Relaxed surfaces of BaZn2Mg3 (P6/mmm)

Miller indices refer to the conventional cell with roughly a = 6.2 Å, c = 4.4 Å. A slab's termination, or an adsorbate's site, needn't be the most stable one. Unless it was free, the lattice is the bulk crystal's, which may come from another functional.

A (10-10) slab (3 Ba, 9 Mg and 6 Zn atoms), relaxed in r2SCAN with the first 6 atoms held:
18
Lattice="4.5289 0 0 0 6.2081 0 0 0 30.1369" pbc="T T F"
Mg 2.264 0 13.276
Ba 0 3.104 13.276
Zn 0 0 15.068
Mg 2.264 1.552 15.965
Mg 2.264 4.656 15.965
Zn 0 3.104 16.861
Ba 0 0 7.943
Mg 2.264 3.104 8.018
Zn 0 3.104 9.694
Mg 2.264 1.524 10.589
Mg 2.264 4.684 10.589
Zn 0 0 11.489
Ba 0 0 18.602
Mg 2.264 3.104 18.705
Zn 0 3.104 20.582
Mg 2.264 1.566 21.42
Mg 2.264 4.642 21.42
Zn 0 0 21.824

A (10-10) slab (6 Ba, 18 Mg and 12 Zn atoms), relaxed in r2SCAN with the first 18 atoms held:
36
Lattice="7.6845 0 0 2.3462 7.3175 0 0 0 31.929" pbc="T T F"
Zn 0 0 13.276
Zn 5.015 3.659 13.276
Mg 5.096 0.915 14.172
Mg 7.604 2.744 14.172
Mg 2.427 4.573 14.172
Mg 4.935 6.403 14.172
Zn 2.508 1.829 15.068
Zn 7.523 5.488 15.068
Ba 0 0 16.861
Mg 3.842 0 16.861
Mg 1.173 3.659 16.861
Ba 5.015 3.659 16.861
Zn 2.508 1.829 18.653
Zn 7.523 5.488 18.653
Mg 5.096 0.915 19.549
Mg 7.604 2.744 19.549
Mg 2.427 4.573 19.549
Mg 4.935 6.403 19.549
Zn 7.168 5.229 8.406
Mg 5.151 0.754 8.811
Mg 7.649 2.552 8.801
Mg 2.291 4.675 8.811
Mg 4.766 6.504 8.801
Zn 5.038 3.675 9.423
Zn 10.016 7.307 9.865
Ba 2.535 1.849 11.466
Mg 6.304 1.875 11.473
Mg 3.71 5.43 11.473
Ba 7.501 5.472 11.563
Zn -0.001 -0.001 20.423
Zn 5.015 3.659 20.438
Ba 2.492 1.818 22.217
Mg 6.295 1.918 22.155
Mg 3.748 5.409 22.155
Ba 7.549 5.507 22.219
Zn 0.008 0.006 23.44

A (11-21) slab (10 Ba, 30 Mg and 20 Zn atoms), relaxed in r2SCAN:
60
Lattice="7.6845 0 0 -0.3229 15.3655 0 0 0 28.6019" pbc="T T F"
Mg 0.301 14.778 8.381
Ba 5.268 2.563 8.991
Ba 4.772 10.126 8.964
Mg 4.907 14.079 9.141
Mg 1.327 2.453 9.166
Mg 5.124 6.323 9.231
Mg 1.016 10.11 9.216
Zn 2.465 7.603 9.345
Zn -0.024 4.987 9.38
Zn 7.138 12.452 9.513
Zn 2.919 0.227 9.599
Mg 2.282 12.794 10.261
Mg 2.617 4.958 10.404
Zn 5.025 12.489 11.501
Zn 2.838 2.292 11.555
Zn 2.568 10.112 11.641
Zn 5.224 4.884 11.689
Ba -0.023 7.509 11.703
Mg 0.155 3.589 11.803
Mg 3.877 7.511 11.756
Mg -0.051 11.277 11.841
Ba -0.166 15.234 11.846
Mg 3.842 15.1 11.884
Mg 5.066 10.054 12.947
Mg 5.262 2.393 13.009
Mg 2.766 1.093 14.311
Zn 0.121 2.321 14.348
Ba 2.669 4.911 14.301
Mg 6.511 4.911 14.301
Zn 5.217 7.501 14.254
Mg 2.572 8.73 14.291
Zn -0.067 9.953 14.253
Ba 2.508 12.594 14.301
Mg 6.35 12.594 14.301
Zn 5.082 15.235 14.349
Mg 0.076 7.429 15.592
Mg -0.051 15.134 15.655
Mg 1.173 10.087 16.718
Mg 1.462 2.311 16.846
Mg 5.184 6.233 16.799
Ba 5.182 9.954 16.756
Mg 5.067 13.911 16.761
Ba 5.361 2.313 16.898
Zn 0.114 4.938 16.913
Zn 2.501 7.53 17.047
Zn 2.448 15.075 16.961
Zn -0.009 12.698 17.101
Mg 2.722 4.864 18.198
Mg 2.733 12.393 18.341
Zn 2.42 9.595 19.002
Zn 5.562 12.736 19.089
Zn 5.362 4.835 19.221
Zn 2.874 2.219 19.257
Mg 0.214 3.499 19.371
Mg 4.011 7.369 19.436
Mg 3.999 15.077 19.386
Mg 0.109 11.109 19.46
Ba 0.07 7.26 19.611
Ba 0.244 15.062 19.638
Mg 4.715 10.409 20.221

A (20-21) slab (10 Ba, 30 Mg and 20 Zn atoms), relaxed in r2SCAN:
60
Lattice="10.9811 0 0 -3.5097 11.9098 0 0 0 27.3582" pbc="T T F"
Ba 7.31 11.86 7.86
Mg 1.042 3.436 9.04
Zn 3.833 4.358 8.985
Mg -0.823 9.558 9.047
Mg 7.351 0.5 9.087
Mg 4.682 9.51 9.089
Zn 1.919 10.275 9.094
Mg 6.646 3.557 9.216
Mg 5.739 6.569 9.214
Zn 9.303 2.538 9.48
Zn 7.418 8.859 9.503
Ba 3.727 1.125 10.148
Ba 1.927 7.005 10.075
Zn 5.822 11.41 10.9
Zn 7.505 5.456 11.091
Mg 0.177 1.636 11.343
Mg -0.811 4.599 11.269
Mg -1.696 7.606 11.292
Mg -2.468 10.632 11.355
Mg 4.82 4.661 11.507
Mg 3.078 10.608 11.49
Zn 2.016 3.894 11.706
Zn 0.313 9.728 11.677
Ba 7.465 2.17 12.561
Ba 5.691 8.176 12.581
Zn 0.247 6.551 13.132
Zn 2.012 0.591 13.227
Mg 3.847 2.756 13.681
Mg 2.971 5.73 13.679
Mg 8.462 5.73 13.679
Mg 2.096 8.703 13.677
Mg 1.216 11.685 13.679
Mg 6.707 11.685 13.679
Zn 3.93 10.868 14.132
Zn 5.696 4.908 14.226
Ba 0.251 3.283 14.777
Ba -1.522 9.289 14.797
Zn 5.629 1.732 15.681
Zn 3.926 7.566 15.652
Mg 2.864 0.851 15.869
Mg 1.123 6.798 15.852
Mg 8.411 0.828 16.003
Mg 5.766 9.823 16.015
Mg 7.638 3.853 16.066
Mg 6.754 6.86 16.089
Zn -1.563 6.003 16.267
Zn 0.12 0.05 16.458
Ba 2.215 10.334 17.21
Ba 4.015 4.454 17.283
Zn 9.506 2.6 17.855
Zn 7.621 8.921 17.878
Mg 0.203 4.89 18.144
Mg -0.703 7.902 18.142
Zn 4.023 1.184 18.264
Mg 1.26 1.949 18.269
Mg 6.765 1.901 18.311
Mg 4.9 8.023 18.318
Mg -1.408 10.959 18.271
Zn 2.11 7.101 18.374
Ba 6.104 11.509 19.498

A (30-31) slab (14 Ba, 42 Mg and 28 Zn atoms), relaxed in r2SCAN:
84
Lattice="12.4161 0 0 3.104 14.6118 0 0 0 27.4648" pbc="T T F"
Mg 3.049 1.787 8.053
Ba 6.275 3.98 8.676
Ba 12.377 4.031 8.683
Mg 4.629 11.408 8.829
Mg 10.805 11.36 8.787
Mg 13.968 11.7 8.933
Mg 7.737 11.892 8.949
Zn 5.702 13.882 9.118
Zn 3.122 9.121 9.173
Zn 9.351 9.085 9.245
Zn 12.047 13.719 9.266
Mg 3.103 6.3 9.484
Mg 9.308 6.266 9.498
Zn 3.192 3.558 10.213
Mg 10.822 0.964 10.313
Zn 9.402 3.55 10.343
Ba 6.217 8.382 10.311
Ba 12.444 8.378 10.339
Mg 4.709 0.921 10.352
Zn 3.316 13.392 10.378
Zn 9.625 13.394 10.371
Mg 7.795 1.229 10.482
Mg 1.479 1.267 10.552
Mg 3.132 10.685 11.395
Mg 9.327 10.744 11.387
Mg 1.537 5.255 11.922
Mg 4.669 5.308 11.924
Mg 7.736 5.294 11.933
Zn 3.104 7.819 11.939
Zn 9.291 7.868 11.894
Zn 6.168 2.876 12.026
Zn 12.239 2.905 12.027
Mg 10.867 5.373 11.964
Ba 6.217 12.639 12.254
Ba 12.489 12.578 12.298
Mg 6.239 0.079 12.949
Mg 12.4 0.105 12.965
Zn 6.184 7.118 13.543
Zn 12.442 7.113 13.555
Ba 3.104 2.233 13.732
Ba 9.312 2.233 13.732
Mg 4.656 9.539 13.732
Mg 10.864 9.539 13.732
Mg 7.748 9.555 13.705
Mg 13.98 9.523 13.759
Zn 3.128 11.959 13.921
Zn 9.287 11.964 13.91
Mg 6.224 4.361 14.5
Mg 12.385 4.387 14.516
Ba 3.095 6.439 15.211
Ba 9.239 6.5 15.167
Zn 6.385 1.561 15.438
Zn 12.457 1.59 15.439
Zn 6.208 11.258 15.525
Mg 10.862 13.705 15.501
Mg 4.643 13.77 15.541
Mg 7.775 13.822 15.543
Mg 13.992 13.783 15.532
Zn 12.437 11.209 15.571
Mg 12.401 8.334 16.077
Mg 6.181 8.393 16.07
Mg 4.729 3.199 16.912
Mg 10.829 3.237 16.983
Zn 9.223 0.916 17.121
Mg 1.499 3.545 17.112
Zn 5.997 5.685 17.086
Zn 12.103 5.684 17.094
Ba 9.285 10.699 17.126
Mg 7.802 3.502 17.152
Ba 3.096 10.695 17.153
Zn 3.016 0.907 17.252
Mg 6.209 12.778 17.98
Mg 12.42 12.812 17.966
Zn 9.681 5.358 18.199
Zn 12.377 9.993 18.219
Zn 3.611 5.196 18.347
Zn 6.19 9.957 18.292
Mg 1.575 7.186 18.516
Mg 7.76 7.378 18.532
Mg 4.683 7.669 18.636
Mg 10.923 7.718 18.677
Ba 6.248 0.435 18.782
Ba 12.349 0.486 18.788
Mg 3.159 2.679 19.412

A (10-11) slab (10 Ba, 30 Mg and 20 Zn atoms), relaxed in r2SCAN:
60
Lattice="7.6845 0 0 2.6691 11.3581 0 0 0 33.1187" pbc="T T F"
Mg 5.433 9.196 8.075
Zn 7.915 10.295 8.737
Zn 2.592 4.511 9.123
Ba 7.917 6.886 9.443
Ba 2.748 1.189 9.486
Mg 4.074 6.853 9.607
Mg 2.829 9.748 9.616
Mg 6.651 1.233 9.674
Mg 5.372 4.069 9.718
Zn 8.139 3.578 10.573
Zn 5.415 9.126 10.878
Mg 8.034 10.311 11.45
Mg 2.963 4.716 11.688
Zn 0.357 0.086 11.884
Zn 5.524 5.941 11.853
Mg 1.546 2.372 13.028
Ba 5.423 2.368 13.015
Mg 7.961 5.216 13.04
Ba 2.856 8.069 13.07
Mg 6.765 8.06 13.143
Mg 5.499 10.922 13.11
Zn 8.027 10.342 14.293
Zn 2.772 4.604 14.406
Mg 0.263 0.119 14.787
Mg 5.405 5.772 14.761
Zn 2.834 1.298 15.409
Zn 8.025 6.903 15.425
Mg 5.414 0.701 16.526
Mg 4.165 3.536 16.559
Ba 8.007 3.536 16.559
Mg 2.917 6.371 16.593
Ba 5.5 9.215 16.559
Mg 9.342 9.215 16.559
Zn 0.306 0.169 17.694
Zn 5.496 5.773 17.71
Mg 8.067 6.952 18.332
Mg 2.925 1.299 18.358
Zn 5.558 2.467 18.713
Zn 2.972 8.087 18.826
Mg 5.5 7.508 20.009
Mg 4.235 10.369 19.976
Ba 8.143 10.361 20.049
Mg 8.054 1.855 20.079
Ba 2.908 4.704 20.104
Mg 6.784 4.7 20.091
Zn 7.973 6.985 21.235
Zn 2.807 1.13 21.266
Mg 5.367 2.355 21.431
Mg 2.965 8.118 21.668
Zn 5.585 9.304 22.241
Zn 7.876 3.494 22.545
Mg 2.958 3.003 23.401
Mg 1.679 5.839 23.445
Mg 4.256 0.218 23.512
Mg 8.171 8.682 23.502
Ba 5.582 5.882 23.632
Ba 0.414 0.186 23.675
Zn 5.738 2.56 23.996
Zn 3.084 8.134 24.382
Mg 5.567 9.234 25.044

A (21-31) slab (12 Ba, 36 Mg and 24 Zn atoms), relaxed in r2SCAN:
72
Lattice="10.9811 0 0 -3.9617 14.8496 0 0 0 26.924" pbc="T T F"
Mg 7.232 12.157 8.189
Zn 5.319 14.255 8.429
Zn 7.251 7.075 8.516
Ba 3.44 11.412 8.616
Ba 5.483 4.052 8.655
Mg 6.475 0.238 8.822
Mg 4.458 7.707 8.858
Mg 1.34 0.05 9.086
Mg -0.711 7.33 9.143
Zn 3.867 1.199 9.665
Zn 1.82 8.567 9.665
Mg -0.25 10.432 9.711
Mg 1.817 3.076 9.803
Zn -2.08 12.425 10.408
Mg 2.581 5.938 10.539
Mg 0.588 13.352 10.481
Ba 9.224 2.031 10.625
Zn -0.078 5.016 10.64
Mg 8.242 5.743 10.696
Ba 7.204 9.449 10.752
Mg 6.244 13.235 10.799
Zn 5.458 6.315 11.209
Zn 3.449 13.745 11.178
Mg 5.74 1.258 11.618
Zn 3.93 3.556 11.594
Mg 3.704 8.671 11.638
Zn 1.849 10.882 11.62
Mg 6.582 4.048 12.52
Mg 4.509 11.476 12.496
Mg -0.853 11.37 12.61
Ba 1.965 0.333 12.652
Mg 1.229 3.903 12.732
Ba 0.032 7.822 12.724
Zn 9.36 4.699 13.021
Zn 7.304 12.099 13.091
Mg 7.413 6.873 13.453
Mg 5.323 14.358 13.471
Zn 5.432 9.132 13.833
Zn 7.337 1.682 13.903
Mg 4.488 2.478 14.192
Ba 1.723 13.409 14.2
Ba 3.751 6.048 14.271
Mg 2.608 9.861 14.314
Mg 10.116 2.334 14.404
Mg 8.227 9.755 14.428
Zn 1.786 2.826 15.33
Mg -0.024 5.124 15.306
Zn -0.094 10.349 15.304
Mg -1.949 12.56 15.286
Zn 0.258 0.067 15.715
Zn -1.694 7.487 15.746
Mg 6.492 7.996 16.125
Mg 8.455 0.638 16.228
Ba 5.532 11.782 16.172
Zn 5.794 1.366 16.284
Ba 7.474 4.35 16.299
Mg 3.136 0.444 16.385
Mg 1.167 7.879 16.443
Zn 3.835 8.806 16.516
Mg 3.9 3.306 17.121
Mg 2.004 10.799 17.213
Zn 1.849 5.183 17.259
Zn -0.065 12.664 17.259
Mg 4.376 6.332 17.838
Mg 2.466 13.901 17.781
Mg -0.759 6.144 18.102
Mg -2.703 13.524 18.066
Ba 0.234 2.329 18.269
Ba -1.685 9.82 18.308
Zn 5.485 14.156 18.408
Zn 7.417 6.977 18.495
Mg 5.504 9.074 18.735
